Relaxed structures: amorphous SiO2/HfO2 with an oxide layer of 75% Nb and 25% P

Each slab has the added oxide between SiO2 below and HfO2 above. Learned potentials melted, quenched and relaxed it. DFT then relaxed only its middle, for up to 12 steps.

A slab (Hf24Nb6O116P2Si24), relaxed in r2SCAN:
172
Lattice="10.5 0 0 0 10.5 0 0 0 30" pbc="T T F"
O 3.967 4.629 5.152
O 3.258 1.998 5.387
O 1.226 3.705 5.443
O 4.621 7.228 5.485
Si 2.859 3.557 5.747
O 6.643 5.344 5.815
Si 5.016 5.669 5.899
O 6.356 9.007 6.149
O 9.648 1.973 6.215
O 9.304 4.615 6.195
O 3.869 9.921 6.204
O 8.404 7.239 6.253
Si 10.417 3.417 6.426
Si 4.815 8.59 6.419
O 8.76 9.915 6.376
Si 3.644 0.997 6.634
Si 8.084 5.656 6.58
Si 7.81 8.662 6.781
Si 8.967 0.831 7.164
O 5.014 1.647 7.223
O 2.965 3.715 7.358
O 4.716 5.544 7.477
O 7.546 1.38 7.722
O 2.458 1.23 7.776
O 0.539 3.223 7.944
O 4.599 8.04 7.948
O 2.336 6.853 8.132
O 8.011 5.58 8.208
Si 2.073 2.758 8.311
Si 6.07 1.26 8.37
Si 3.93 6.607 8.374
O 7.625 8.585 8.414
O 9.85 0.458 8.459
O 5.637 10.237 8.738
O 10.43 6.488 8.932
O 0.984 8.976 9.024
Si 6.179 8.804 9.115
Si 1.236 7.395 9.197
Si 9.068 5.768 9.445
O 5.98 2.317 9.538
Si 0.079 10.179 9.738
O 2.622 2.948 9.78
O 4.113 6.28 9.907
O 9.261 4.286 10.067
O 0.95 0.873 10.439
O 5.997 8.212 10.523
O 8.48 6.713 10.609
O 1.872 7.212 10.638
O 9.74 9.611 11.03
Si 6.048 2.336 11.155
Si 3.089 3.252 11.306
Si 3.09 6.375 11.351
O 2.858 4.792 11.535
O 6.183 0.784 11.566
O 4.637 2.933 11.626
O 7.355 3.169 11.602
Si 8.881 3.727 11.557
Si 0.739 1.59 11.899
O 9.949 2.579 11.895
Si 5.705 7.739 12.103
O 2.106 2.371 12.241
Si 8.402 6.512 12.233
O 4.274 7.104 12.196
O 8.949 5.019 12.546
O 6.837 6.708 12.56
O 2.084 6.595 12.843
Si 6.313 0.077 13.033
O 0.459 0.475 13.049
O 9.261 7.67 12.975
O 5.712 9.084 12.952
Nb 9.623 9.556 13.112
O 7.959 10.355 13.084
O 5.473 0.923 14.078
O 0.863 8.722 14.296
Nb 1.786 7.053 14.5
O 1.165 5.209 15.011
O 9.471 9.966 15.132
O 3.355 7.607 15.201
O 2.98 0.049 15.262
O 7.538 5.362 15.319
O 9.422 3.544 15.483
O 6.795 9.941 15.66
Nb 1.237 10.227 15.708
Nb 4.961 0.158 15.884
P 8.591 4.734 16.09
O 0.661 1.444 16.34
Si 8.259 10.077 16.295
P 0.773 5.38 16.502
O 9.761 5.83 16.463
O 8.46 1.156 16.843
O 5.018 1.522 16.878
O 1.575 6.622 16.91
Nb 9.756 2.41 17.124
O 4.57 9.185 17.25
O 1.429 9.329 17.218
O 0.962 4.135 17.338
O 4.682 6.259 17.328
Nb 3.55 7.518 17.263
O 8.33 4.052 17.472
O 8.514 9.099 17.486
O 9.974 2.662 18.995
O 3.04 7.938 19.094
O 6.578 0.11 19.218
O 10.1 0.085 19.218
O 3.049 2.844 19.345
O 3.03 5.321 19.284
O 6.478 5.359 19.32
O 6.517 8.13 19.342
O 3.044 10.47 19.334
O 6.493 2.895 19.367
O 10.029 5.181 19.421
O 10.112 8.054 19.395
Hf 8.315 9.334 19.508
Hf 1.364 4.201 19.64
Hf 8.15 4.244 19.648
Hf 1.239 9.421 19.587
Hf 4.908 9.496 19.559
Hf 4.78 4.153 19.698
Hf 3.046 1.448 20.789
Hf 10.029 1.435 20.803
Hf 6.585 1.486 20.779
Hf 3.046 6.738 20.842
Hf 10.025 6.701 20.835
Hf 6.51 6.789 20.812
O 8.321 0.348 21.008
O 4.839 0.403 21.033
O 1.267 0.359 21.075
O 1.33 5.618 21.107
O 4.76 5.613 21.12
O 8.232 5.643 21.101
O 1.182 2.897 21.187
O 8.374 2.9 21.199
O 8.29 8.133 21.244
O 1.416 8.169 21.228
O 4.71 8.186 21.197
O 4.771 2.91 21.287
O 3.043 1.762 22.93
O 6.54 1.764 22.928
O 10.039 1.762 22.925
O 3.043 7.012 22.928
O 6.536 7.013 22.93
O 10.041 7.011 22.925
O 3.044 4.289 23.121
O 6.538 4.29 23.122
O 10.043 4.287 23.12
O 3.044 9.539 23.121
O 6.539 9.541 23.119
O 10.041 9.539 23.12
Hf 1.293 3.173 23.408
Hf 4.791 3.172 23.412
Hf 8.29 3.174 23.41
Hf 1.292 8.425 23.407
Hf 4.792 8.422 23.41
Hf 8.29 8.425 23.409
Hf 3.044 0.508 24.512
Hf 6.542 0.51 24.512
Hf 10.042 0.512 24.509
Hf 3.043 5.759 24.512
Hf 6.54 5.758 24.514
Hf 10.043 5.759 24.509
O 1.288 1.805 24.882
O 4.795 1.803 24.888
O 8.293 1.803 24.884
O 1.294 4.611 24.935
O 4.79 4.609 24.943
O 8.291 4.609 24.936
O 1.289 7.053 24.878
O 4.791 7.052 24.886
O 8.293 7.05 24.879
O 1.294 9.863 24.933
O 4.792 9.86 24.939
O 8.29 9.861 24.935

A slab (Hf24Nb6O116P2Si24), relaxed in r2SCAN:
172
Lattice="10.5 0 0 0 10.5 0 0 0 30" pbc="T T F"
O 2.502 4.258 5.121
O 5.231 5.897 5.343
O 10.445 3.09 5.539
Si 3.899 4.96 5.77
O 7.493 2.953 5.965
O 7.966 6.501 6
Si 1.437 3.488 6.134
O 4.702 3.563 6.098
Si 9.06 3.06 6.48
Si 6.396 6.218 6.487
O 0.376 6.528 6.512
O 3.147 6.063 6.743
O 2.119 2.193 6.798
Si 6.14 3.351 6.847
Si 9.309 6.097 6.883
O 9.16 4.525 7.124
O 5.918 7.503 7.343
O 6.425 4.864 7.424
Si 1.668 5.991 7.433
O 9.197 1.808 7.513
O 1.319 4.409 7.494
O 5.834 2.175 7.917
O 5.696 10.062 8.081
O 3.481 0.656 8.163
O 9.209 6.753 8.331
Si 2.323 1.757 8.35
Si 6.169 8.598 8.502
Si 5.029 0.92 8.581
O 7.749 8.847 8.694
O 0.892 1.212 8.872
O 1.892 6.64 8.913
Si 9.854 1.72 8.995
Si 8.847 7.887 9.382
O 2.791 2.845 9.493
O 9.765 3.182 9.679
O 5.299 8.114 9.811
O 10.177 8.72 9.76
O 9.432 0.66 10.189
O 5.278 0.95 10.183
Si 1.885 6.112 10.388
O 3.247 5.262 10.493
O 0.562 5.235 10.62
Si 3.283 3.685 10.807
O 8.152 7.36 10.753
Si 10.127 9.859 10.926
Si 9.997 4.103 10.975
O 7.133 2.763 11.051
O 4.738 3.233 11.205
Si 5.734 1.987 11.322
O 1.799 7.389 11.298
Si 5.091 8.427 11.403
O 8.631 4.749 11.537
O 3.685 9.214 11.699
O 1.097 9.871 11.672
O 6.464 9.225 11.793
Si 7.822 8.342 12.023
Si 2.192 8.712 12.102
O 9.069 9.377 12.068
O 2.498 3.578 12.204
O 0.021 3.316 12.298
Si 7.582 3.763 12.256
O 5.07 7.129 12.389
O 5.844 1.368 12.81
O 6.462 4.707 12.978
Si 1.266 3.857 13.175
O 7.542 7.437 13.328
O 8.055 2.761 13.439
O 1.1 5.443 13.639
O 2.147 8.066 13.615
Nb 6.049 6.291 13.859
Nb 7.14 1.306 14.28
O 1.54 2.733 14.332
Si 1.131 6.974 14.3
O 8.531 0.099 14.386
O 10.281 7.893 14.433
O 4.357 5.903 14.837
O 0.811 0.279 14.956
O 5.815 10.467 15.047
P 0.858 1.751 15.337
Nb 9.643 9.391 15.515
O 9.972 2.279 15.551
O 6.899 6.238 15.568
O 4.694 8.314 15.56
O 7.167 2.169 15.942
O 1.594 6.676 15.853
O 8.112 8.597 16.015
O 4.58 2.622 16.052
P 5.075 9.681 16.104
Nb 3.874 6.569 16.532
O 3.815 10.456 16.55
O 1.783 1.926 16.592
O 0.009 8.395 17.043
O 9.486 0.253 17.166
Nb 3.626 1.847 17.209
Hf 8.674 2.249 17.157
O 9.516 4.056 17.208
Hf 7.144 7.301 17.227
O 3.111 5.1 17.341
O 5.997 9.432 17.338
Si 1.196 7.355 17.362
O 2.718 7.9 17.602
O 5.276 6.717 17.751
O 0.833 6.198 18.514
O 8.157 6.219 18.578
O 3.769 3.084 18.773
O 7.639 0.711 18.906
O 4.482 0.756 18.869
O 8.006 3.2 18.935
O 1.075 0.666 18.991
Hf 9.444 4.636 19.05
O 7.772 8.676 18.983
Hf 9.772 9.999 19.061
O 0.79 3.528 19.172
Hf 2.439 4.599 19.16
O 0.94 8.734 19.243
O 4.495 8.831 19.384
Nb 6.183 9.967 19.419
Hf 2.683 9.873 19.504
O 2.791 6.177 20.353
O 9.607 0.87 20.529
Hf 7.933 7.228 20.511
Hf 0.864 2.023 20.557
Hf 4.4 2.141 20.558
Hf 7.803 2.082 20.57
O 6.169 6.232 20.565
Hf 0.827 7.287 20.595
Hf 4.536 7.254 20.633
O 9.698 6.085 20.654
O 6.046 0.75 20.827
O 2.724 0.865 20.848
O 6.085 3.256 21.016
O 2.669 3.446 21.005
O 9.553 3.352 21.012
O 9.617 8.622 20.952
O 6.306 8.723 21.02
O 2.61 8.616 21.09
O 0.889 2.229 22.676
O 4.386 2.229 22.677
O 7.888 2.231 22.676
O 0.89 7.479 22.678
O 4.388 7.479 22.68
O 7.891 7.481 22.679
O 0.895 4.756 22.873
O 4.393 4.756 22.873
O 7.894 4.758 22.87
O 0.893 10.005 22.872
O 4.392 10.005 22.873
O 7.893 10.006 22.87
Hf 2.643 3.641 23.163
Hf 6.143 3.642 23.16
Hf 9.643 3.643 23.16
Hf 2.642 8.892 23.164
Hf 6.142 8.893 23.162
Hf 9.642 8.892 23.163
Hf 0.893 0.978 24.261
Hf 4.393 0.978 24.261
Hf 7.894 0.979 24.259
Hf 0.895 6.228 24.263
Hf 4.395 6.226 24.263
Hf 7.895 6.227 24.262
O 2.639 2.271 24.636
O 6.14 2.272 24.632
O 9.64 2.272 24.632
O 2.64 7.521 24.638
O 6.141 7.522 24.634
O 9.643 7.522 24.636
O 2.646 5.079 24.688
O 6.146 5.081 24.686
O 9.644 5.081 24.686
O 2.644 10.33 24.687
O 6.145 10.331 24.686
O 9.643 10.331 24.686

A slab (Hf24Nb6O116P2Si24), relaxed in r2SCAN:
172
Lattice="10.5 0 0 0 10.5 0 0 0 30" pbc="T T F"
O 4.016 4.548 5.305
O 1.372 5.433 5.425
O 9.2 5.596 5.377
O 5.059 8.904 5.386
O 6.581 5.103 5.511
O 3.246 7.139 5.485
O 7.426 7.683 5.551
O 7.062 10.428 5.623
O 5.934 2.507 5.669
O 8.515 2.015 5.772
O 2.529 9.743 5.763
O 0.161 3.307 5.945
Si 2.9 5.617 5.893
Si 5.436 4.038 5.977
Si 7.759 6.128 5.96
O 0.315 0.647 6.075
Si 0.003 4.905 6.098
Si 3.629 8.592 6.057
Si 6.535 8.962 6.052
Si 7.073 1.446 6.203
Si 9.963 1.967 6.475
Si 1.467 10.311 6.848
O 2.956 5.472 7.518
O 5.168 4.098 7.592
O 7.894 6.068 7.571
O 0.84 8.974 7.567
O 10.377 5.223 7.697
O 3.792 8.636 7.693
O 6.391 8.9 7.691
O 7.075 1.338 7.821
O 2.117 0.875 7.922
O 9.82 1.981 8.095
O 5.305 6.587 8.051
Si 4.356 5.309 8.316
O 4.625 1.343 8.401
Si 5.158 8.145 8.434
Si 9.157 5.873 8.55
O 9.649 7.355 9.017
Si 0.073 8.677 8.974
Si 3.193 1.131 9.122
Si 6.098 1.597 9.068
O 9.715 10.034 9.201
Si 9.836 1.123 9.448
O 6.494 3.039 9.724
O 8.634 4.865 9.715
O 4.052 5.22 9.886
O 5.075 8.252 10.021
O 3.046 10.356 10.101
O 6.088 0.486 10.249
O 3.189 2.408 10.162
O 1.124 8.542 10.187
O 8.573 1.464 10.372
O 0.623 1.553 10.359
Si 7.432 4.124 10.525
O 6.397 5.228 11.042
Si 2.11 9.449 11.069
Si 4.806 5.266 11.321
Si 4.671 8.19 11.587
Si 3.526 2.544 11.749
Si 5.859 0.416 11.846
Si 8.433 1.867 11.938
O 8.051 3.433 11.867
O 1.627 5.779 11.942
O 3.135 8.548 11.883
Si 0.824 1.376 11.979
O 4.212 3.968 12.119
O 4.735 6.667 12.142
O 1.289 10.342 12.15
O 4.571 1.368 12.229
O 5.585 9.363 12.27
O 7.228 0.971 12.543
O 2.049 2.362 12.513
O 9.879 1.668 12.662
P 1.146 5.894 13.311
O 10.075 5.77 13.515
O 1.403 7.361 13.993
O 1.732 4.94 14.394
O 7.552 4.706 14.827
O 6.155 10.4 14.831
O 3.603 2.075 14.998
O 6.408 2.497 15.036
O 1.066 1.177 15.085
O 10.11 3.372 15.146
Nb 1.625 2.806 15.202
Nb 9.381 4.98 15.179
O 5.738 7.441 15.152
Nb 5.094 1.43 15.75
Nb 1.593 7.132 15.862
O 3.507 6.677 16.086
Nb 6.358 9.103 16.102
O 0.013 6.273 16.227
P 5.009 6.659 16.285
Nb 6.893 3.764 16.53
O 5.451 5.235 16.505
O 1.477 8.579 16.874
O 8.027 8.91 16.858
O 1.703 3.304 16.954
O 8.463 4.75 17.143
O 5.092 10.166 17.052
O 5.273 2.724 17.202
O 7.79 2.396 17.413
O 5.484 7.564 17.472
O 10.276 2.338 18.807
Hf 8.719 3.606 18.845
O 6.615 4.443 18.831
O 3.2 4.833 18.841
O 10.232 7.596 18.819
O 10.21 10.116 18.82
O 3.146 2.28 18.917
O 10.383 4.851 18.873
O 3.103 7.59 18.851
Hf 8.628 8.86 18.877
O 3.093 10.086 18.885
Hf 4.712 8.87 19.04
O 6.686 9.693 19.02
Hf 1.47 3.459 19.084
Hf 4.731 3.502 19.073
Hf 1.409 8.755 19.122
O 8.126 7.195 20.005
O 8.221 1.976 20.17
O 5.141 7.204 20.242
Hf 10.162 0.949 20.325
O 5.177 1.932 20.275
Hf 3.168 6.165 20.337
Hf 10.195 6.174 20.314
Hf 6.745 0.655 20.428
Hf 3.137 0.896 20.387
Hf 6.673 5.865 20.381
O 1.417 7.29 20.62
O 1.408 2.029 20.65
O 4.892 4.692 20.832
O 8.489 4.728 20.762
O 1.492 4.765 20.812
O 4.854 9.948 20.831
O 1.409 10.007 20.813
O 8.527 9.951 20.811
O 3.191 0.622 22.482
O 6.694 0.621 22.48
O 10.191 0.622 22.485
O 3.192 5.87 22.471
O 6.694 5.871 22.47
O 10.193 5.87 22.469
O 3.193 3.341 22.669
O 6.69 3.342 22.67
O 10.191 3.343 22.671
O 3.192 8.596 22.674
O 6.691 8.595 22.674
O 10.192 8.595 22.675
Hf 1.442 4.456 22.952
Hf 4.941 4.455 22.954
Hf 8.44 4.457 22.952
Hf 1.442 9.71 22.967
Hf 4.943 9.708 22.965
Hf 8.442 9.709 22.965
Hf 3.192 1.873 24.064
Hf 6.691 1.87 24.064
Hf 10.19 1.874 24.066
Hf 3.191 7.117 24.057
Hf 6.691 7.118 24.057
Hf 10.191 7.117 24.057
O 1.443 0.576 24.442
O 4.946 0.574 24.439
O 8.44 0.575 24.441
O 1.441 5.822 24.427
O 4.943 5.821 24.427
O 8.444 5.823 24.427
O 1.442 3.018 24.481
O 4.94 3.016 24.485
O 8.439 3.018 24.483
O 1.442 8.262 24.486
O 4.94 8.262 24.486
O 8.439 8.263 24.485

A slab (Hf24Nb6O116P2Si24), relaxed in r2SCAN:
172
Lattice="10.5 0 0 0 10.5 0 0 0 30" pbc="T T F"
O 4.233 2.712 5.326
O 6.726 3.791 5.256
O 1.91 1.123 5.715
O 9.252 4.657 5.752
Si 5.255 3.833 5.941
O 4.84 5.424 5.92
O 0.233 6.815 6.069
O 0.331 9.541 6.091
Si 3.357 1.663 6.242
Si 7.985 3.82 6.284
O 4.16 0.255 6.47
O 8.543 8.26 6.545
O 8.288 2.269 6.602
Si 10.364 5.351 6.707
Si 10.164 8.204 6.704
Si 1.011 0.326 6.817
O 1.026 4.237 6.85
O 6.202 9.382 6.944
O 4.175 7.852 7.076
Si 4.406 6.244 7.285
Si 4.647 9.438 7.323
O 10.489 1.35 7.522
O 2.946 2.609 7.523
O 5.408 3.419 7.538
Si 7.622 9.087 7.597
O 7.623 4.59 7.674
O 3.037 5.492 7.676
Si 8.918 1.454 7.84
Si 2.288 4.052 7.851
O 8.337 10.475 7.934
O 1.908 10.267 8.041
O 9.9 5.67 8.239
O 10.433 8.205 8.318
Si 6.268 4.406 8.527
O 5.475 5.844 8.494
O 4.267 9.809 8.864
O 7.386 8.302 8.983
O 8.599 2.178 9.238
O 1.437 3.939 9.231
Si 10.288 6.881 9.245
Si 2.811 10.262 9.377
O 6.747 3.792 9.933
O 2.941 1.233 9.986
O 2.286 9.096 10.373
O 9.355 7.188 10.472
Si 8.065 8.313 10.483
Si 8.137 3.1 10.598
O 9.558 3.981 10.638
Si 0.644 3.858 10.663
O 3.259 6.619 10.732
O 3.485 3.804 10.856
O 8.699 9.747 10.859
Si 2.848 2.304 11.181
O 1.248 2.561 11.434
O 1.276 5.188 11.413
Si 3.041 8.094 11.425
Si 2.936 5.219 11.503
O 8.117 1.817 11.607
O 6.978 7.828 11.559
O 4.462 8.693 11.815
Si 8.021 0.272 11.991
O 6.454 10.334 11.972
O 7.59 4.192 12.205
O 3.606 1.665 12.416
Si 5.963 8.845 12.392
O 2.049 7.952 12.69
O 3.55 5.287 12.973
O 8.692 10.417 13.406
P 7.201 4.107 13.643
Si 3.849 1.68 14.015
O 5.996 5.063 13.982
O 6.015 8.596 13.964
O 6.891 2.735 14.19
Si 4.365 4.8 14.303
O 5.114 0.785 14.398
O 4.263 3.189 14.483
O 8.44 4.67 14.539
Nb 1.783 8.401 14.545
O 2.494 1.179 14.712
O 0.52 9.7 14.713
O 10.062 2.755 14.912
O 3.37 9.047 15.125
Nb 8.995 10.009 15.287
O 3.73 5.609 15.506
O 1.278 6.927 15.526
P 9.158 3.74 15.634
Hf 5.316 9.544 15.575
O 8.854 8.361 15.759
O 7.211 0.161 15.85
O 1.913 3.592 15.867
Hf 1.164 1.823 15.97
Hf 6.289 2.02 16.115
O 8.072 3.078 16.451
O 9.943 0.666 16.575
O 9.997 4.624 16.586
Hf 2.027 5.353 16.598
O 4.817 0.715 16.809
O 5.126 7.925 16.844
O 5.45 3.831 16.995
O 1.477 1.524 17.979
O 3.429 5.676 18.161
O 6.613 1.898 18.276
O 0.91 6.34 18.286
O 1.461 4.048 18.448
O 8.872 6.064 18.494
O 0.871 9.361 18.499
O 8.865 9.443 18.455
Hf 10.142 0.581 18.634
Nb 4.823 4.346 18.601
O 5.922 6.093 18.62
O 3.672 9.426 18.567
O 6.133 9.47 18.567
O 3.955 2.597 18.731
O 9.5 2.639 18.667
Nb 10.005 4.455 18.748
Nb 4.916 7.895 18.652
Hf 4.851 0.696 18.821
Hf 10.008 7.81 18.855
Hf 2.208 2.401 19.794
Hf 7.577 2.424 19.946
Nb 2.127 5.825 19.871
O 3.26 7.457 19.946
Hf 7.405 6.049 19.995
Hf 2.202 9.435 19.976
Hf 7.506 9.54 20.022
O 8.501 4.297 20.139
O 3.298 0.718 20.212
O 8.66 0.748 20.172
O 5.995 4.118 20.213
O 3.208 4.369 20.33
O 8.551 7.753 20.311
O 0.813 0.791 20.378
O 6.011 7.812 20.412
O 6.103 0.78 20.481
O 0.503 4.652 20.467
O 0.773 7.715 20.455
O 1.897 2.532 22.076
O 7.146 2.534 22.075
O 1.894 6.022 22.077
O 7.146 6.024 22.077
O 1.892 9.523 22.073
O 7.142 9.528 22.072
O 4.619 2.524 22.276
O 9.867 2.526 22.27
O 4.617 6.022 22.276
O 9.867 6.025 22.273
O 4.614 9.52 22.27
O 9.866 9.526 22.264
Hf 0.48 0.776 22.555
Hf 5.728 0.772 22.557
Hf 0.483 4.275 22.559
Hf 5.733 4.274 22.563
Hf 0.479 7.775 22.556
Hf 5.728 7.772 22.559
Hf 3.144 2.522 23.663
Hf 8.395 2.524 23.659
Hf 3.143 6.019 23.664
Hf 8.394 6.025 23.662
Hf 3.142 9.518 23.66
Hf 8.394 9.524 23.655
O 1.846 0.776 24.029
O 7.097 0.778 24.029
O 1.85 4.274 24.037
O 7.1 4.277 24.038
O 1.846 7.771 24.032
O 7.098 7.779 24.03
O 4.287 0.767 24.082
O 9.539 0.772 24.08
O 4.292 4.27 24.089
O 9.542 4.273 24.083
O 4.287 7.772 24.087
O 9.539 7.778 24.081

A slab (Hf24Nb6O116P2Si24), relaxed in r2SCAN:
172
Lattice="10.5 0 0 0 10.5 0 0 0 31" pbc="T T F"
O 2.177 1.953 5.459
O 4.917 3.121 5.721
O 10.025 1.533 5.877
O 7.594 2.522 5.973
O 1.139 9.95 5.979
O 7.888 10.375 6.106
Si 1.027 1.058 6.237
Si 3.613 2.255 6.232
O 4.228 0.771 6.406
Si 8.544 1.323 6.521
O 7.317 7.693 6.503
Si 6.32 3.353 6.558
O 6.665 4.953 6.565
O 0.892 7.412 6.717
O 9.104 5.886 6.838
O 3.289 8.769 6.857
Si 1.653 8.799 7.026
O 0.946 4.78 7.06
Si 7.544 6.204 7.145
Si 7.343 9.203 7.106
Si 0.102 6.146 7.367
Si 4.272 9.977 7.375
O 3.107 3.1 7.532
O 5.803 9.532 7.498
O 1.308 1.248 7.843
O 6.145 2.661 8.036
Si 2.081 4.221 8.067
O 8.712 1.345 8.166
O 3.034 5.487 8.423
O 8.376 9.32 8.386
O 1.35 9.315 8.567
O 7.179 6.339 8.724
O 3.615 0.023 8.76
O 10.498 6.438 8.947
Si 2.012 0.276 8.954
Si 8.544 0.18 9.29
O 5.303 4.555 9.433
O 1.49 3.763 9.527
Si 6.033 3.14 9.568
Si 4.069 5.545 9.641
O 4.718 7.011 9.614
Si 6.306 7.007 9.939
O 9.833 10.48 10.174
O 7.481 3.246 10.327
O 6.556 8.542 10.339
O 7.377 0.41 10.383
O 5.052 2.179 10.403
Si 10.459 6.807 10.53
O 1.744 0.303 10.562
O 0.605 8.248 10.9
Si 1.793 4.462 10.977
O 3.282 5.121 10.986
O 8.969 6.748 11.143
Si 0.495 9.85 11.068
O 0.759 5.643 11.297
O 6.509 6.115 11.273
Si 6.67 9.788 11.344
O 5.338 0.035 11.872
Si 5.207 1.651 11.928
Si 7.851 3.055 11.921
Si 7.88 6.041 12.121
O 1.702 3.384 12.151
O 9.2 2.213 12.315
O 8.194 4.519 12.506
O 6.546 2.337 12.57
O 0.123 10.141 12.629
O 3.926 2.097 12.748
O 7.51 9.319 12.656
Si 2.622 2.796 13.345
O 7.706 6.865 13.481
Nb 9.979 1.072 13.661
O 5.46 8.352 13.847
Si 7.115 8.307 13.883
O 1.615 1.666 13.974
O 3.108 9.404 14.248
O 2.991 3.929 14.435
O 8.471 0.635 14.47
O 3.592 6.968 14.718
P 4.147 8.424 14.726
O 5.76 5.064 14.866
O 3.901 1.124 15.322
O 7.782 8.553 15.339
Nb 4.148 5.181 15.384
O 0.137 0.673 15.504
Nb 2.018 0.47 15.649
O 6.327 0.952 15.928
O 4.658 8.771 16.117
P 4.961 1.415 16.392
O 1.69 9.288 16.43
Hf 8.266 0.621 16.68
O 8.814 2.428 16.806
O 4.84 2.904 16.751
O 2.019 1.526 17.205
O 4.02 5.573 17.217
Nb 8.233 7.932 17.164
O 9.521 9.42 17.368
O 7.418 6.287 17.455
O 10.231 7.004 17.523
O 4.592 0.678 17.724
O 6.872 9.006 17.789
Nb 1.055 8.396 17.947
Hf 4.856 9.092 18.124
O 3.035 8.079 18.24
O 7.381 1.119 18.537
O 6.729 3.773 18.478
O 0.125 3.988 18.595
O 10.251 1.39 18.74
Nb 1.344 2.549 18.762
Hf 8.548 2.839 18.773
Hf 4.912 3.086 18.887
O 2.865 3.779 18.873
Hf 3.457 6.048 19.115
O 5.195 7.309 19.301
Hf 6.815 5.688 19.365
Hf 10.043 5.863 19.358
O 1.438 6.748 19.358
O 8.536 7.304 19.42
O 0.977 9.458 19.437
O 8.527 4.671 19.836
O 4.975 4.858 19.812
O 5.173 9.855 19.926
O 8.55 9.928 20.226
Hf 6.795 0.463 20.51
O 1.485 1.951 20.522
O 5.34 2.075 20.515
Hf 10.235 0.401 20.577
O 8.617 1.968 20.698
O 3.292 6.438 21.197
Hf 1.596 7.946 21.211
O 10.316 6.356 21.284
O 6.853 6.45 21.307
Hf 4.986 8.146 21.259
Hf 8.499 8.138 21.285
O 3.197 8.991 21.468
O 10.396 9.013 21.629
O 6.749 9.084 21.666
O 10.362 3.708 22.245
O 3.332 3.798 22.157
O 6.842 3.727 22.255
O 6.823 1.174 22.456
O 10.372 1.163 22.461
O 3.341 1.345 22.553
Hf 5.03 2.697 22.629
Hf 1.668 2.696 22.672
Hf 8.585 2.762 22.68
O 1.571 7.141 23.07
O 5.073 7.14 23.064
O 8.586 7.136 23.069
Hf 3.343 5.606 23.267
Hf 6.848 5.604 23.266
Hf 10.343 5.603 23.268
O 1.576 9.711 23.746
O 5.082 9.712 23.735
O 8.576 9.707 23.749
O 1.592 4.617 23.765
O 5.093 4.62 23.764
O 8.592 4.613 23.774
Hf 3.323 0.312 24.284
Hf 6.824 0.311 24.295
Hf 10.322 0.309 24.294
O 1.582 1.647 24.449
O 5.08 1.647 24.451
O 8.583 1.643 24.467
Hf 1.579 8.043 24.875
Hf 5.08 8.048 24.87
Hf 8.582 8.039 24.877
O 3.333 6.792 25.007
O 6.833 6.794 25.005
O 10.333 6.789 25.014
O 3.335 9.234 25.587
O 6.822 9.232 25.595
O 10.328 9.229 25.595
